Relaxed crystal structures

Sr3Ag2In9 (Immm), relaxed in r2SCAN:
{"group": "Immm", "cell": {"a": 4.849, "b": 10.798, "c": 14.137}, "sites": [["Sr", "2a", 0, 0, 0], ["Sr", "4i", 0, 0, 0.3038], ["Ag", "4h", 0, 0.1867, 0.5], ["In", "2d", 0.5, 0, 0.5], ["In", "8l", 0, 0.2832, 0.1402], ["In", "8l", 0, 0.3658, 0.346]]}

Sr2HgIn3 (Cm), relaxed in r2SCAN:
{"group": "Cm", "cell": {"a": 11.804, "b": 5.007, "c": 8.129, "beta": 133.05}, "sites": [["Sr", "2a", 0, 0, 0], ["Sr", "2a", 0.0857, 0, 0.5914], ["Hg", "2a", 0.3776, 0, 0.5786], ["In", "2a", 0.383, 0, 0.196], ["In", "2a", 0.7031, 0, 0.0107], ["In", "2a", 0.7078, 0, 0.4]]}

Sr2HgIn3 (P3m1), relaxed in r2SCAN:
{"group": "P3m1", "cell": {"a": 4.994, "c": 8.262}, "sites": [["Sr", "1a", 0, 0, 0.25], ["Sr", "1a", 0, 0, 0.7344], ["Hg", "1b", "1/3", "2/3", 0.4578], ["In", "1b", "1/3", "2/3", 0.0308], ["In", "1c", "2/3", "1/3", 0.5227], ["In", "1c", "2/3", "1/3", 0.945]]}

Sr3Hg3Sn2 (Cmcm), relaxed in r2SCAN:
{"group": "Cmcm", "cell": {"a": 4.829, "b": 11.968, "c": 16.724}, "sites": [["Sr", "4c", 0, 0.1373, 0.25], ["Sr", "8f", 0, 0.4147, 0.1039], ["Hg", "4c", 0, 0.861, 0.25], ["Hg", "8f", 0, 0.116, 0.0343], ["Sn", "8f", 0, 0.2929, 0.6057]]}

Sr2ZnSi (Amm2), relaxed in r2SCAN:
{"group": "Amm2", "cell": {"a": 4.333, "b": 4.674, "c": 11.741}, "sites": [["Sr", "2a", 0, 0, 0.137], ["Sr", "2b", 0.5, 0, 0.8558], ["Zn", "2a", 0, 0, 0.4476], ["Si", "2b", 0.5, 0, 0.5595]]}

Sr2MgAl3 (Cm), relaxed in r2SCAN:
{"group": "Cm", "cell": {"a": 11.606, "b": 4.836, "c": 7.993, "beta": 134.02}, "sites": [["Sr", "2a", 0, 0, 0], ["Sr", "2a", 0.1025, 0, 0.6009], ["Mg", "2a", 0.3849, 0, 0.5619], ["Al", "2a", 0.393, 0, 0.1962], ["Al", "2a", 0.7261, 0, 0.0553], ["Al", "2a", 0.7025, 0, 0.3939]]}

SrCeCu2Ge2 (P-3m1), relaxed in r2SCAN:
{"group": "P-3m1", "cell": {"a": 4.282, "c": 8.111}, "sites": [["Sr", "1a", 0, 0, 0], ["Ce", "1b", 0, 0, 0.5], ["Cu", "2d", "1/3", "2/3", 0.2722], ["Ge", "2d", "1/3", "2/3", 0.7192]]}

SrPrCu2Ge2 (P-3m1), relaxed in r2SCAN:
{"group": "P-3m1", "cell": {"a": 4.216, "c": 8.697}, "sites": [["Sr", "1a", 0, 0, 0], ["Pr", "1b", 0, 0, 0.5], ["Cu", "2d", "1/3", "2/3", 0.2626], ["Ge", "2d", "1/3", "2/3", 0.7367]]}
